Relaxed structures from a DFT study of an As dangling bond (backed by one As, one Ga and one In) near the interface of Al2O3 on As-terminated In0.5Ga0.5As(001)

They can include metastable forms and reference structures, such as a clean host or a free molecule. Learned potentials proposed many of the starting structures, and made any amorphous part.

A periodic cell (Al58As56Ga24H3In24O81, charge -1), relaxed in r2SCAN:
246
Lattice="11.849 0 0 0 11.7451 0 -0.5169 -0.4714 31.2563" pbc="T T T"
As 0.935 0.744 0.226
As 7.933 2.057 0.238
As 4.132 4.706 0.211
As 8.169 7.808 0.245
As 9.672 9.822 0.227
As 10.658 4.859 0.412
H 5.247 5.723 0.406
As 0.656 6.564 0.535
As 3.491 9.36 0.647
In 5.837 8.717 1.52
In 11.801 2.766 1.561
Ga 2.642 11.464 1.619
In 5.75 2.899 1.663
Ga 8.708 11.548 1.746
Ga 8.993 5.973 1.841
In 11.512 8.761 1.779
Ga 2.612 5.739 1.893
As 4.104 1.306 3.017
As 10.083 1.384 3.103
As 7.385 4.419 3.096
As 4.194 7.203 3.167
As 7.268 10.153 3.218
As 1.424 4.122 3.295
As 1.357 10.105 3.269
As 10.14 7.317 3.489
Ga 8.687 2.834 4.557
Ga 2.792 8.64 4.644
In 5.665 11.653 4.618
Ga 2.848 2.726 4.671
In 5.713 5.717 4.672
In 11.713 5.666 4.74
In 11.599 11.623 4.651
Ga 8.641 8.737 4.762
As 1.422 1.295 6.128
As 7.322 1.361 6.071
As 10.024 4.242 6.141
As 4.116 10.153 6.126
As 4.17 4.207 6.162
As 1.452 7.185 6.158
As 7.279 7.218 6.168
As 10.037 10.183 6.191
Ga 8.672 -0.087 7.587
In 5.766 2.77 7.634
In 11.67 2.785 7.578
Ga 2.791 5.703 7.59
Ga 8.671 5.748 7.593
In 5.707 8.704 7.628
In 11.663 8.662 7.598
Ga 2.76 11.584 7.614
As 4.142 1.303 9.095
As 10.059 1.336 9.06
As 1.406 4.267 9.062
As 7.328 4.288 9.096
As 4.126 7.178 9.066
As 10.04 7.205 9.077
As 1.405 10.124 9.096
As 7.329 10.183 9.076
In 11.648 -0.133 10.536
Ga 2.774 2.802 10.519
Ga 8.72 2.818 10.512
In 11.621 5.703 10.532
Ga 2.762 8.617 10.534
Ga 8.686 8.708 10.541
In 5.751 -0.134 10.595
In 5.698 5.735 10.568
As 1.381 1.381 11.986
As 7.365 1.405 12.015
As 10.072 4.208 12.043
As 1.358 7.164 12
As 7.301 7.226 12.003
As 4.173 10.049 11.986
As 10.07 10.164 12.036
As 4.119 4.238 12.052
Ga 2.786 -0.159 13.296
Ga 8.654 5.71 13.396
Ga 8.755 -0.021 13.473
In 5.791 2.84 13.55
Ga 2.667 5.667 13.475
In -0.196 8.652 13.497
In -0.172 2.789 13.595
In 5.746 8.642 13.588
As 4.135 1.244 14.784
As 1.419 10.247 14.81
As 4 7.115 14.925
As 9.963 7.139 14.869
As 7.409 10.273 14.887
As 10.12 1.339 15.141
As 1.383 4.246 15.138
As 7.316 4.419 15.052
Ga 8.776 8.779 16.309
Ga 2.845 8.86 16.264
In 5.621 -0.203 16.368
Ga 2.78 2.52 16.406
Ga 8.692 2.927 16.464
In 11.519 5.784 16.479
In -0.098 -0.236 16.608
In 5.513 5.723 16.566
As 0.748 7.975 17.499
As 6.578 7.973 17.51
H 8.417 0.327 17.742
As 4.557 3.525 17.745
As 2.109 0.58 17.778
As 7.312 1.368 17.775
As 10.633 9.463 17.923
As 4.66 9.599 17.86
As 9.983 4.516 18.25
H 1.07 7.682 18.951
Al 3.011 3.966 19.433
O 9.622 -0.222 19.747
O 1.409 4.684 19.75
O 6.88 5.91 19.825
Al -0.166 3.772 19.868
Al 6.922 7.859 19.904
O 0 1.986 19.964
Al 8.635 5.72 19.976
Al 1.574 1.078 20.07
Al 7.472 1.761 20.205
O 6.951 9.635 20.18
O 4.541 0.369 20.316
O 8.779 7.497 20.395
Al 10.413 1.072 20.511
O 9.14 2.353 20.533
O 3.825 5.181 20.549
Al 8.349 10.683 20.515
O 2.753 2.504 20.603
Al 5.647 10.843 20.639
O 6.099 2.806 20.716
Al 4.494 1.981 20.766
Al 5.476 5.765 20.875
O 7.148 0.181 20.965
Al 2.136 5.859 21.036
O 5.458 7.534 21.083
O 1.142 -0.096 21.276
O 2.641 7.538 21.396
O 11.151 3.891 21.596
O 8.739 4.971 21.606
O 0.393 6.407 21.601
Al 9.855 8.254 21.655
O -0.295 8.912 21.828
O 9.139 9.88 21.878
Al 9.343 3.343 22.032
Al 4.146 8.338 22.01
O 4.751 10.053 22.02
O 10.51 0.761 22.289
O 6.237 5.144 22.403
Al 1.091 7.877 22.377
Al 0.662 10.424 22.365
O 4.401 2.681 22.495
Al 6.179 3.342 22.468
O 2.002 4.794 22.504
Al 0.196 5.008 22.641
O 7.801 2.568 22.654
Al 2.723 3.241 22.802
Al 7.922 5.91 22.926
O 9.29 7.173 22.981
O 1.955 9.422 23.015
Al 9.744 10.851 23.226
O 1.243 2.458 23.316
Al 11.42 1.866 23.35
Al 4.805 10.991 23.587
O 5.897 0.766 23.732
O 10.113 3.027 23.691
O 4.106 7.728 23.71
O 11.418 10.724 23.817
O 8.479 0.024 24.013
Al 7.484 1.485 24.017
O 3.543 0.525 24.125
O 1.23 7.34 24.08
O 7.094 7.076 24.223
O 6.108 3.167 24.312
O -0.394 5.192 24.325
Al 4.645 1.948 24.449
O 8.307 4.863 24.388
O 6.149 10.03 24.376
O 9.071 9.439 24.528
O 3.23 3.307 24.634
Al 8.825 7.715 24.626
Al 2.588 8.59 24.564
Al 5.396 7.19 24.781
O 3.782 9.976 24.848
Al 9.962 4.326 24.927
O -0.007 1.378 25.004
Al 7.733 10.448 24.975
Al 6.677 4.631 25.121
Al 1.527 2.377 25.235
O 5.111 5.488 25.27
Al 0.793 6.152 25.324
Al -0.124 -0.303 25.405
Al 3.035 -0.298 25.683
O 7.905 1.67 25.804
Al 3.595 4.628 25.828
O 2.443 5.89 25.934
O 9.612 6.933 25.929
O 1.372 10.726 25.924
Al 5.34 9.848 26
O 2.473 1.294 26.299
O 4.95 1.968 26.263
O 0.967 3.645 26.27
O 5.329 8.09 26.31
O 2.255 8.427 26.322
O 10.332 0.043 26.485
O 9.858 3.46 26.463
Al 9.528 1.666 26.623
O 7.129 10.228 26.604
Al 6.564 2.324 26.772
O 6.819 4.09 26.763
O 0.284 6.746 26.91
O 4.433 11.107 26.883
Al 10.537 7.567 27.279
O 11.156 9.256 27.255
Al 1.147 9.54 27.341
O 3.519 3.852 27.457
Al 2.126 6.966 27.492
Al 3.513 2.031 27.558
Al 1.101 3.644 28.001
Al 5.195 7.606 28.043
Al 10.645 10.82 28.005
O 3.831 6.507 28.235
O 8.51 8.402 28.237
Al 9.695 3.699 28.331
Al 7.743 9.962 28.266
O 9.388 1.924 28.388
O 6.909 1.977 28.418
Al 6.759 4.857 28.358
O 6.591 6.592 28.417
O 0.49 11.128 28.367
O 1.874 2.127 28.635
O 11.358 4.08 28.715
O 1.677 5.29 28.705
O 1.779 8.44 28.665
O 9.057 11.108 28.69
Al 4.771 11.202 28.655
O 8.465 4.909 28.765
O 4.698 9.141 28.777
O 4.479 1.326 28.907
O 10.359 6.724 28.856
Al 3.624 4.879 28.991
O 6.566 11.111 29.011
Al 8.466 6.854 29.119
Al 7.989 0.761 29.225
O 5.436 4.085 29.214
O 2.991 11.032 29.187
Al 1.569 0.452 29.361
Al -0.087 5.706 29.406
Al 3.062 9.27 29.594
Al 5.707 2.344 29.714

A periodic cell (Al58As56Ga24H3In24O81, charge +1), relaxed in r2SCAN:
246
Lattice="11.849 0 0 0 11.7451 0 -0.5169 -0.4714 31.2563" pbc="T T T"
As 7.921 2.037 0.228
As 4.101 4.714 0.181
As 0.562 6.582 0.229
As 8.358 7.856 0.178
As 9.785 9.928 0.18
As 0.939 0.728 0.285
As 10.621 4.835 0.299
H 5.191 5.756 0.377
As 3.78 9.507 0.953
In 6.27 8.913 1.366
In 11.813 2.837 1.545
In 5.71 2.954 1.582
Ga 2.426 5.804 1.648
In 11.556 8.734 1.682
Ga 8.756 11.647 1.699
Ga 9.075 5.979 1.809
Ga 2.554 11.618 1.866
As 3.866 7.603 2.667
As 7.371 4.494 2.973
As 4.133 1.412 3.054
As 10.064 1.515 3.069
As 1.419 4.251 3.234
As 1.218 10.18 3.298
As 7.375 10.293 3.255
As 10.171 7.374 3.443
Ga 8.661 2.939 4.548
In 5.674 -0.019 4.635
Ga 2.849 2.876 4.631
In 5.859 5.87 4.593
Ga 2.695 8.775 4.619
In 11.541 0.058 4.669
In 11.712 5.738 4.737
Ga 8.738 8.842 4.748
As 7.316 1.463 6.05
As 4.177 4.434 6.03
As 1.438 1.431 6.087
As 10.009 4.326 6.118
As 1.446 7.274 6.131
As 7.307 7.383 6.135
As 4.096 10.223 6.083
As 10.064 10.297 6.202
Ga 2.76 -0.053 7.581
Ga 8.662 0.011 7.594
In 5.758 2.934 7.565
In 11.663 2.877 7.578
Ga 2.796 5.831 7.584
Ga 8.668 5.833 7.582
In 5.687 8.812 7.63
In 11.685 8.766 7.606
As 4.145 1.436 9.022
As 10.06 1.422 9.05
As 1.412 4.37 9.026
As 10.039 7.302 9.043
As 7.321 4.388 9.073
As 4.135 7.27 9.061
As 1.423 10.235 9.077
As 7.32 10.279 9.06
In 11.646 -0.053 10.541
Ga 2.77 2.893 10.499
Ga 8.713 2.901 10.504
In 11.617 5.795 10.518
Ga 2.765 8.715 10.531
Ga 8.682 8.792 10.535
In 5.74 -0.015 10.565
In 5.695 5.817 10.578
As 1.385 1.466 11.965
As 7.36 1.486 12.002
As 4.116 4.308 12.039
As 10.072 4.289 12.019
As 1.357 7.253 11.979
As 7.308 7.304 11.992
As 4.181 10.148 11.959
As 10.071 10.231 12.025
Ga 2.783 -0.083 13.287
Ga 8.653 5.778 13.397
Ga 8.747 0.042 13.468
Ga 2.659 5.742 13.463
In -0.201 8.716 13.508
In -0.177 2.862 13.584
In 5.782 2.905 13.555
In 5.744 8.721 13.574
As 4.129 1.302 14.783
As 1.428 10.312 14.8
As 4.005 7.18 14.904
As 9.966 7.189 14.876
As 7.406 10.329 14.883
As 7.316 4.476 15.049
As 10.121 1.396 15.121
As 1.379 4.312 15.124
Ga 8.772 8.831 16.314
Ga 2.844 8.909 16.263
In 5.611 -0.157 16.369
Ga 2.772 2.583 16.401
Ga 8.692 2.972 16.462
In 11.513 5.822 16.499
In -0.097 -0.182 16.6
In 5.499 5.772 16.562
As 0.753 8.02 17.488
As 6.581 8.001 17.52
H 8.418 0.357 17.713
As 4.542 3.57 17.747
As 2.11 0.636 17.777
As 7.314 1.398 17.757
As 10.64 9.513 17.917
As 4.67 9.635 17.865
As 9.991 4.506 18.256
H 1.092 7.75 18.94
Al 2.99 3.945 19.457
O 9.564 -0.264 19.749
O 1.385 4.647 19.794
O 6.852 5.876 19.841
Al -0.184 3.725 19.897
Al 6.892 7.813 19.924
O -0.02 1.934 19.994
Al 8.612 5.681 19.982
Al 1.564 1.037 20.095
Al 7.449 1.723 20.193
O 6.909 9.579 20.222
O 4.47 0.317 20.336
O 8.76 7.457 20.392
Al 10.381 1.018 20.506
O 9.121 2.308 20.537
Al 8.298 10.64 20.53
O 3.799 5.135 20.598
Al 5.585 10.785 20.626
O 2.737 2.485 20.669
O 6.072 2.764 20.72
Al 4.479 1.926 20.789
O 7.088 0.144 20.938
Al 5.452 5.716 20.901
Al 2.104 5.808 21.092
O 5.424 7.481 21.117
O 1.146 -0.156 21.29
O 2.595 7.483 21.462
O 11.134 3.835 21.63
O 8.715 4.917 21.609
O 0.36 6.341 21.685
Al 9.831 8.209 21.654
O -0.317 8.855 21.851
O 9.114 9.834 21.881
Al 9.326 3.291 22.036
Al 4.109 8.276 22.049
O 4.701 9.994 22.031
O 10.492 0.687 22.285
O 6.219 5.087 22.431
Al 0.653 10.361 22.374
O 4.402 2.598 22.525
Al 6.164 3.284 22.477
Al 1.041 7.811 22.458
O 1.991 4.738 22.555
O 7.782 2.513 22.658
Al 0.186 4.928 22.704
Al 2.705 3.161 22.752
Al 7.905 5.849 22.934
O 9.253 7.122 22.975
O 1.918 9.355 23.078
Al 9.74 10.817 23.208
Al 11.411 1.796 23.339
O 1.228 2.395 23.303
Al 4.775 10.919 23.593
O 5.885 0.683 23.748
O 10.094 2.946 23.699
O 4.067 7.67 23.761
O 11.402 10.662 23.827
O 8.459 -0.039 24.002
Al 7.471 1.422 24.012
O 3.521 0.439 24.149
O 1.142 7.309 24.197
O 6.096 3.093 24.333
O 7.077 7.004 24.268
Al 4.626 1.869 24.439
O 8.294 4.803 24.402
O 11.438 5.111 24.397
O 6.109 9.94 24.384
O 9.047 9.385 24.548
O 3.212 3.216 24.636
Al 8.815 7.665 24.614
Al 2.546 8.527 24.622
Al 5.375 7.138 24.811
Al 9.935 4.234 24.933
O 3.757 9.902 24.897
Al 7.697 10.39 24.947
O 0.003 1.303 24.988
Al 6.646 4.581 25.113
Al 1.535 2.299 25.222
O 5.074 5.431 25.283
Al -0.118 -0.372 25.406
Al 0.711 6.101 25.442
Al 3.007 -0.381 25.713
O 7.922 1.601 25.799
Al 3.552 4.553 25.809
O 9.678 6.922 25.895
O 2.397 5.82 25.974
Al 5.311 9.794 26.018
O 1.351 10.629 25.975
O 2.454 1.207 26.32
O 4.954 1.818 26.258
O 0.987 3.541 26.297
O 5.323 8.039 26.36
O 2.231 8.337 26.404
O 10.388 0.012 26.536
O 9.841 3.396 26.479
Al 9.534 1.61 26.633
O 7.099 10.219 26.596
Al 6.561 2.244 26.733
O 6.786 4.016 26.754
O 4.351 10.959 26.991
O 0.259 6.612 27.158
Al 10.309 7.666 27.34
O 11.168 9.225 27.335
O 3.572 3.746 27.427
Al 1.156 9.458 27.42
Al 3.538 1.93 27.535
Al 2.197 6.874 27.531
Al 1.114 3.518 28.024
Al 5.209 7.531 28.076
O 8.547 8.344 28.113
Al 10.702 10.816 28.055
Al 7.763 9.925 28.221
Al 9.698 3.644 28.345
Al 6.743 4.763 28.346
O 3.872 6.412 28.251
O 6.903 1.877 28.384
O 9.397 1.866 28.413
O 6.611 6.519 28.432
O 0.565 11.041 28.46
O 1.908 2.026 28.681
O 11.367 4.066 28.651
O 1.762 5.155 28.673
Al 4.772 11.091 28.739
O 9.072 11.057 28.682
O 8.436 4.823 28.763
O 10.233 6.679 28.822
O 1.817 8.339 28.77
O 4.468 1.217 28.921
O 4.706 8.995 28.937
Al 3.634 4.763 28.956
Al -0.045 5.796 28.964
O 6.576 11.001 29.048
Al 8.415 6.772 29.059
Al 8.016 0.716 29.213
O 5.438 3.988 29.223
Al 1.64 0.371 29.453
O 3.056 10.892 29.468
Al 5.712 2.245 29.675
Al 3.087 9.106 29.73

A periodic cell (Al58As56Ga24H3In24O81, net moment 1 μB), relaxed in r2SCAN:
246
Lattice="11.849 0 0 0 11.7451 0 -0.5169 -0.4714 31.2563" pbc="T T T"
As 0.934 0.756 0.24
As 7.923 2.043 0.226
As 4.121 4.699 0.199
As 8.213 7.794 0.248
As 9.678 9.834 0.214
As 10.665 4.882 0.405
H 5.218 5.738 0.378
As 0.656 6.59 0.497
As 4.007 9.941 0.654
In 11.8 2.799 1.561
In 5.771 2.945 1.644
In 6.022 8.632 1.653
Ga 8.718 11.572 1.729
In 11.503 8.778 1.768
Ga 2.615 11.665 1.756
Ga 2.58 5.724 1.851
Ga 9.03 5.989 1.863
As 4.151 1.402 3.083
As 10.087 1.415 3.088
As 7.403 4.453 3.083
As 4.137 7.258 3.093
As 1.383 10.113 3.237
As 1.422 4.149 3.302
As 7.336 10.204 3.277
As 10.167 7.348 3.504
Ga 8.702 2.866 4.563
In 5.735 5.791 4.625
In 11.625 11.666 4.628
In 5.687 -0.062 4.652
Ga 2.866 2.801 4.711
Ga 2.808 8.693 4.661
In 11.73 5.698 4.76
Ga 8.697 8.779 4.805
As 1.442 1.33 6.12
As 7.345 1.402 6.077
As 4.2 4.296 6.149
As 10.036 4.269 6.142
As 4.134 10.184 6.137
As 1.476 7.223 6.158
As 7.293 7.26 6.158
As 10.093 10.231 6.203
Ga 8.7 -0.049 7.596
In 5.783 2.826 7.628
In 11.683 2.811 7.585
Ga 2.814 5.754 7.607
Ga 8.678 5.776 7.593
In 5.727 8.733 7.645
In 11.695 8.697 7.62
Ga 2.772 11.622 7.623
As 4.161 1.348 9.08
As 10.077 1.369 9.07
As 1.423 4.302 9.053
As 7.342 4.324 9.101
As 4.146 7.215 9.079
As 10.054 7.235 9.067
As 1.43 10.162 9.108
As 7.352 10.218 9.073
Ga 2.788 2.835 10.519
Ga 8.733 2.849 10.521
In 11.632 5.733 10.532
Ga 8.704 8.736 10.545
In 5.767 -0.096 10.59
In 11.663 -0.105 10.551
In 5.713 5.764 10.584
Ga 2.781 8.651 10.55
As 1.397 1.413 11.985
As 7.377 1.434 12.017
As 10.086 4.238 12.044
As 1.37 7.194 11.998
As 7.319 7.256 12.004
As 4.196 10.084 11.986
As 10.085 10.186 12.039
As 4.13 4.263 12.054
Ga 2.8 -0.131 13.297
Ga 8.666 5.736 13.403
Ga 8.766 0.001 13.477
Ga 2.676 5.694 13.478
In -0.183 8.673 13.507
In -0.16 2.814 13.598
In 5.799 2.862 13.557
In 5.762 8.667 13.593
As 4.143 1.265 14.787
As 1.436 10.271 14.809
As 4.014 7.137 14.924
As 9.976 7.159 14.876
As 7.422 10.294 14.891
As 10.131 1.36 15.138
As 1.393 4.27 15.138
As 7.324 4.441 15.054
Ga 8.789 8.799 16.317
Ga 2.856 8.878 16.268
In 5.629 -0.186 16.369
Ga 2.786 2.543 16.406
Ga 8.701 2.945 16.464
In 11.528 5.798 16.489
In -0.086 -0.216 16.608
In 5.517 5.738 16.574
As 0.763 7.989 17.498
As 6.589 7.984 17.512
H 8.426 0.34 17.733
As 2.121 0.602 17.781
As 7.32 1.379 17.764
As 4.56 3.533 17.753
As 10.651 9.481 17.926
As 4.675 9.615 17.865
As 9.985 4.511 18.242
H 1.094 7.707 18.95
Al 2.999 3.952 19.438
O 9.594 -0.251 19.745
O 1.396 4.661 19.753
O 6.867 5.891 19.822
Al -0.176 3.742 19.862
Al 6.91 7.837 19.909
O -0.012 1.955 19.967
Al 8.624 5.701 19.97
Al 1.567 1.055 20.081
Al 7.457 1.742 20.196
O 6.931 9.607 20.197
O 4.505 0.348 20.317
O 8.768 7.476 20.394
Al 10.395 1.04 20.503
O 9.128 2.327 20.523
Al 8.322 10.662 20.523
O 2.737 2.498 20.65
O 3.81 5.159 20.562
Al 5.613 10.815 20.62
O 6.085 2.79 20.71
Al 4.487 1.958 20.769
O 7.114 0.163 20.947
Al 5.464 5.741 20.876
Al 2.119 5.837 21.044
O 5.443 7.508 21.088
O 1.141 -0.126 21.28
O 2.622 7.514 21.411
O 11.134 3.865 21.586
O 8.726 4.947 21.599
O 0.376 6.386 21.609
Al 9.843 8.232 21.655
O -0.309 8.888 21.843
O 9.123 9.856 21.88
Al 9.33 3.317 22.018
Al 4.131 8.31 22.016
O 4.723 10.027 22.014
O 10.495 0.724 22.281
O 6.227 5.12 22.405
Al 1.074 7.849 22.398
Al 0.653 10.397 22.371
O 4.402 2.644 22.503
Al 6.17 3.32 22.464
O 1.98 4.759 22.504
O 7.787 2.539 22.643
Al 0.177 4.979 22.632
Al 2.701 3.192 22.744
Al 7.913 5.886 22.919
O 9.279 7.148 22.98
O 1.931 9.391 23.042
Al 9.735 10.826 23.223
Al 11.404 1.829 23.342
O 1.229 2.412 23.303
Al 4.785 10.959 23.58
O 5.883 0.729 23.74
O 10.097 2.991 23.676
O 4.091 7.702 23.72
O 11.41 10.71 23.822
O 8.463 -0.005 24.004
Al 7.47 1.455 24.005
O 3.525 0.492 24.12
O 1.22 7.3 24.104
O 7.085 7.045 24.227
O 6.103 3.136 24.312
O 11.439 5.156 24.319
Al 4.626 1.921 24.43
O 8.301 4.836 24.379
O 6.126 9.987 24.367
O 9.057 9.415 24.534
O 3.21 3.277 24.616
Al 8.812 7.691 24.622
Al 2.571 8.553 24.583
Al 5.388 7.166 24.78
Al 9.949 4.287 24.907
O 3.761 9.946 24.858
O -0.032 1.371 25.012
Al 7.71 10.421 24.96
Al 6.67 4.608 25.109
Al 1.519 2.365 25.212
O 5.105 5.461 25.266
Al 0.797 6.078 25.327
Al -0.132 -0.315 25.406
Al 3.015 -0.323 25.679
O 7.898 1.641 25.793
Al 3.59 4.594 25.805
O 2.458 5.873 25.939
O 9.594 6.912 25.932
Al 5.319 9.825 25.993
O 1.352 10.706 25.951
O 0.965 3.652 26.244
O 2.45 1.275 26.287
O 4.931 1.939 26.254
O 5.321 8.065 26.314
O 9.851 3.43 26.448
O 2.24 8.408 26.358
O 10.321 0.008 26.485
Al 9.521 1.634 26.605
O 7.1 10.229 26.594
Al 6.55 2.298 26.745
O 6.81 4.063 26.753
O 0.286 6.691 26.916
O 4.409 11.08 26.888
Al 10.555 7.522 27.253
O 11.146 9.214 27.27
O 3.507 3.825 27.444
Al 1.131 9.519 27.364
Al 3.499 2.007 27.535
Al 2.126 6.929 27.493
Al 1.088 3.625 27.98
Al 5.194 7.573 28.039
Al 10.615 10.78 27.998
Al 9.682 3.676 28.299
O 3.823 6.485 28.252
O 8.433 8.397 28.261
Al 7.7 9.96 28.257
O 9.37 1.903 28.374
O 6.886 1.956 28.399
Al 6.748 4.813 28.351
O 6.579 6.548 28.425
O 0.453 11.094 28.397
O 1.848 2.103 28.619
Al 4.75 11.193 28.65
O 11.342 4.061 28.695
O 1.67 5.26 28.698
O 1.76 8.401 28.712
O 9.03 11.09 28.684
O 8.454 4.876 28.762
O 10.329 6.707 28.835
O 4.681 9.098 28.789
O 4.446 1.303 28.906
Al 3.615 4.845 28.974
O 6.535 11.103 29.014
Al 8.436 6.831 29.084
Al 7.982 0.757 29.201
O 5.418 4.053 29.21
O 2.958 11 29.174
Al 1.544 0.438 29.348
Al -0.107 5.69 29.371
Al 3.054 9.242 29.572
Al 5.688 2.313 29.694

A periodic cell (Al58As56Ga24H3In24O81, net moment 1 μB), relaxed in r2SCAN:
246
Lattice="11.849 0 0 0 11.7451 0 -0.5169 -0.4714 31.2563" pbc="T T T"
As 7.927 2.042 0.233
As 4.12 4.699 0.198
As 8.167 7.803 0.236
As 9.649 9.819 0.221
As 1.421 1.179 0.377
As 10.611 4.852 0.394
H 5.229 5.722 0.398
As 0.627 6.542 0.51
As 3.489 9.344 0.634
In 5.835 8.686 1.528
In 11.639 2.847 1.722
In 5.757 2.917 1.65
Ga 2.775 11.404 1.741
Ga 8.638 11.535 1.716
Ga 8.975 5.978 1.85
In 11.488 8.732 1.772
Ga 2.592 5.732 1.872
As 4.157 1.323 3.065
As 10.03 1.313 3.136
As 7.378 4.423 3.103
As 4.177 7.185 3.16
As 7.251 10.136 3.223
As 1.432 4.137 3.324
As 1.331 10.095 3.264
As 10.135 7.307 3.497
Ga 8.672 2.842 4.576
Ga 2.795 8.634 4.644
Ga 2.842 2.717 4.701
In 5.706 5.72 4.685
In 5.691 11.639 4.666
In 11.604 11.608 4.691
In 11.712 5.677 4.776
Ga 8.638 8.73 4.77
As 1.418 1.292 6.146
As 7.333 1.364 6.094
As 10.022 4.237 6.149
As 4.109 10.146 6.132
As 4.168 4.206 6.17
As 1.456 7.198 6.17
As 7.274 7.217 6.174
As 10.031 10.169 6.205
Ga 8.678 -0.091 7.611
In 11.664 2.785 7.601
Ga 2.791 5.704 7.604
Ga 8.664 5.745 7.605
In 5.703 8.7 7.644
In 11.66 8.659 7.625
Ga 2.76 11.576 7.633
In 5.762 2.769 7.655
As 4.142 1.296 9.104
As 10.061 1.332 9.076
As 1.405 4.269 9.069
As 7.326 4.288 9.106
As 4.126 7.173 9.076
As 10.036 7.197 9.086
As 1.405 10.122 9.11
As 7.326 10.181 9.084
Ga 2.775 2.801 10.528
Ga 8.719 2.816 10.525
In 11.62 5.702 10.549
Ga 2.763 8.612 10.549
In 5.752 -0.137 10.613
In 11.651 -0.135 10.557
In 5.698 5.734 10.584
Ga 8.685 8.705 10.553
As 1.384 1.382 11.993
As 7.364 1.404 12.024
As 1.358 7.165 12.01
As 7.301 7.226 12.011
As 4.175 10.044 11.996
As 10.07 10.159 12.043
As 4.119 4.235 12.058
As 10.071 4.204 12.052
Ga 2.789 -0.16 13.305
Ga 8.655 5.71 13.405
Ga 8.758 -0.022 13.482
Ga 2.669 5.666 13.485
In -0.194 8.653 13.511
In -0.169 2.788 13.606
In 5.791 2.84 13.56
In 5.747 8.638 13.603
As 4.136 1.243 14.79
As 1.422 10.25 14.819
As 4.003 7.108 14.936
As 9.965 7.137 14.874
As 7.411 10.272 14.892
As 10.124 1.336 15.146
As 1.386 4.246 15.144
As 7.317 4.419 15.058
Ga 8.78 8.78 16.314
Ga 2.847 8.857 16.272
In 5.624 -0.203 16.374
Ga 2.781 2.519 16.411
Ga 8.697 2.926 16.466
In 11.522 5.784 16.485
In -0.092 -0.234 16.623
In 5.518 5.718 16.582
As 0.752 7.973 17.502
As 6.58 7.974 17.509
H 8.425 0.323 17.737
As 2.12 0.583 17.789
As 7.32 1.363 17.771
As 4.561 3.509 17.757
As 10.637 9.461 17.929
As 4.663 9.6 17.864
As 9.984 4.509 18.243
H 1.076 7.68 18.954
Al 3.008 3.968 19.433
O 9.617 -0.232 19.744
O 1.407 4.68 19.744
O 6.88 5.907 19.819
Al -0.166 3.762 19.861
Al 6.923 7.858 19.902
O 0.003 1.976 19.968
Al 8.635 5.718 19.966
Al 1.58 1.074 20.082
Al 7.478 1.757 20.198
O 6.947 9.632 20.181
O 4.535 0.376 20.306
O 8.778 7.495 20.39
Al 10.414 1.058 20.505
O 9.147 2.343 20.527
O 3.824 5.182 20.547
Al 8.342 10.68 20.518
O 2.749 2.517 20.648
Al 5.638 10.842 20.623
Al 4.509 1.99 20.748
O 6.112 2.814 20.704
Al 5.478 5.763 20.871
O 7.14 0.18 20.958
Al 2.133 5.861 21.031
O 5.459 7.531 21.081
O 1.153 -0.1 21.285
O 2.638 7.54 21.395
O 11.15 3.887 21.588
O 8.742 4.968 21.596
O 0.39 6.408 21.594
Al 9.855 8.253 21.648
O -0.297 8.913 21.833
O 9.137 9.876 21.88
Al 9.346 3.339 22.02
Al 4.147 8.337 22
O 4.74 10.054 22.008
O 10.515 0.74 22.284
O 6.243 5.145 22.4
Al 1.087 7.872 22.379
Al 0.662 10.42 22.369
O 4.422 2.672 22.489
Al 6.189 3.343 22.459
O 2 4.787 22.492
O 7.805 2.562 22.644
Al 0.197 5.005 22.628
Al 2.72 3.217 22.729
Al 7.93 5.909 22.913
O 9.295 7.171 22.976
O 1.947 9.415 23.027
Al 9.75 10.847 23.225
Al 11.424 1.856 23.335
O 1.246 2.447 23.293
Al 4.799 10.989 23.575
O 5.899 0.756 23.739
O 10.114 3.012 23.678
O 4.109 7.73 23.705
O 11.426 10.721 23.829
O 8.48 0.019 24.009
Al 7.487 1.481 24.007
O 3.539 0.524 24.114
O 1.235 7.321 24.08
O 7.101 7.069 24.223
O 6.12 3.166 24.307
O -0.396 5.184 24.313
Al 4.644 1.953 24.423
O 8.319 4.861 24.375
O 6.139 10.014 24.361
O 9.07 9.438 24.529
O 3.229 3.306 24.606
Al 8.828 7.714 24.618
Al 2.594 8.572 24.555
Al 5.402 7.193 24.771
O 3.769 9.977 24.847
Al 9.966 4.312 24.906
O 0 1.39 24.998
Al 7.723 10.442 24.956
Al 6.684 4.64 25.102
Al 1.541 2.394 25.201
O 5.117 5.49 25.255
Al 0.802 6.121 25.318
Al -0.118 -0.288 25.404
Al 3.033 -0.29 25.676
O 7.913 1.671 25.797
Al 3.602 4.627 25.794
O 2.462 5.899 25.929
O 9.612 6.941 25.928
Al 5.332 9.851 25.986
O 1.363 10.759 25.994
O 4.954 1.975 26.247
O 0.978 3.673 26.236
O 2.476 1.31 26.282
O 5.327 8.092 26.303
O 2.247 8.432 26.315
O 10.345 0.05 26.491
O 9.867 3.461 26.451
Al 9.534 1.669 26.612
O 7.118 10.242 26.591
Al 6.57 2.336 26.748
O 6.826 4.101 26.749
O 0.294 6.734 26.908
O 4.433 11.116 26.871
Al 10.554 7.565 27.26
O 11.165 9.259 27.261
Al 1.148 9.523 27.341
O 3.526 3.862 27.436
Al 3.532 2.047 27.519
Al 2.144 6.965 27.474
Al 1.104 3.661 27.968
Al 5.206 7.613 28.035
Al 10.627 10.817 27.998
O 3.84 6.519 28.238
O 8.488 8.422 28.243
Al 9.698 3.708 28.308
Al 6.764 4.858 28.345
Al 7.727 9.979 28.252
O 9.383 1.933 28.379
O 6.9 1.996 28.404
O 6.597 6.594 28.414
O 0.433 11.137 28.485
O 1.866 2.139 28.603
Al 4.774 11.213 28.634
O 11.362 4.094 28.695
O 1.689 5.295 28.689
O 1.786 8.437 28.664
O 9.046 11.118 28.688
O 8.47 4.915 28.756
O 10.358 6.738 28.842
O 4.705 9.15 28.772
O 4.464 1.335 28.894
Al 3.632 4.883 28.971
O 6.56 11.134 28.999
Al 8.461 6.863 29.094
Al 7.982 0.779 29.2
O 5.435 4.094 29.207
O 2.987 11.033 29.163
Al 1.601 0.471 29.295
Al -0.073 5.726 29.361
Al 3.072 9.272 29.58
Al 5.696 2.35 29.696
